Relaxed point defects in Pb8Zr5Ti3O24 (Pm)

Each is one defect in a periodic cell, named by the atoms that it adds and removes. Nearby atoms may have rearranged, and its site needn't be the most stable one. Unless it was free, the lattice is the bulk crystal's, which may come from another functional.

One O vacancy (O47Pb16Ti6Zr10), relaxed in r2SCAN:
79
Lattice="8.1863 -8.0968 -0.0082 0 -16.1936 0 -8.0481 0 -8.4191" pbc="T T T"
Pb 0.114 -18.229 -8.352
Pb 0.083 -10.027 -8.394
Pb -3.957 -5.938 -8.27
Pb -3.851 -18.272 -8.206
Pb -3.988 -14.07 -8.202
Pb -3.867 -10.197 -8.22
O -1.778 -18.232 -6.838
O -3.77 -16.177 -6.774
O -1.767 -10.138 -6.846
O -3.75 -8.062 -6.797
O -3.792 -12.188 -6.714
O -5.591 -10.185 -6.653
O -5.763 -5.994 -6.675
O -3.755 -4.114 -6.747
O 0.441 -20.094 -6.572
O -1.524 -14.167 -6.602
O 0.433 -12.032 -6.568
O 0.345 -8.309 -6.575
O -1.558 -6.075 -6.632
O -5.579 -2.115 -6.62
O 0.333 -16.418 -6.549
O -5.761 -14.09 -6.5
Zr -5.866 -8.077 -6.493
Zr -1.707 -20.252 -6.352
Zr -5.855 -16.189 -6.365
Zr -1.754 -16.182 -6.374
Zr -1.758 -12.153 -6.361
Zr -1.737 -8.089 -6.367
Ti -5.93 -4.04 -6.418
Ti -5.896 -12.101 -6.302
O 2.492 -12.159 -4.606
O 2.428 -20.069 -4.532
O 2.531 -16.199 -4.483
O -1.677 -16.379 -4.37
O -1.644 -11.982 -4.373
O -1.782 -8.318 -4.383
O 2.469 -8.283 -4.396
O -1.745 -3.859 -4.377
Pb 4.021 -18.053 -4.169
Pb 3.991 -10.293 -4.243
Pb 4.027 -14.167 -4.099
Pb 0.165 -18.087 -4.034
Pb 0.296 -14.152 -3.953
Pb 0.142 -10.15 -4.036
Pb 3.785 -22.236 -3.875
Pb 0.495 -6.047 -3.862
O 0.434 -16.169 -2.497
O 2.344 -14.168 -2.475
O 0.427 -12.189 -2.473
O 0.436 -8.077 -2.482
O 2.373 -18.143 -2.376
O 4.291 -16.148 -2.36
O -1.501 -14.17 -2.402
O 4.279 -12.209 -2.404
O 2.376 -10.222 -2.389
O -1.519 -6.069 -2.433
O 0.434 -4.086 -2.429
O 4.243 -20.29 -2.324
O 4.23 -8.01 -2.292
Zr -1.939 -16.179 -2.242
Zr -1.906 -12.146 -2.244
O -1.517 -10.129 -2.229
Zr -1.863 -8.082 -2.217
Zr -1.87 -4.047 -2.245
O -1.528 -2.013 -2.219
Ti 2.257 -20.005 -2.069
Ti 2.269 -16.152 -2.072
Ti 2.259 -12.198 -2.057
Ti 2.269 -8.363 -2.124
O 2.23 -16.124 -0.292
O 2.294 -12.233 -0.299
O 2.224 -8.13 -0.335
O 2.293 -4.067 -0.306
O 6.557 -20.352 -0.236
O 6.582 -16.093 -0.221
O 6.518 -12.275 -0.22
O 6.617 -8.02 -0.25
Pb 8.113 -22.241 -0.022
Pb 8.105 -14.115 -0.038
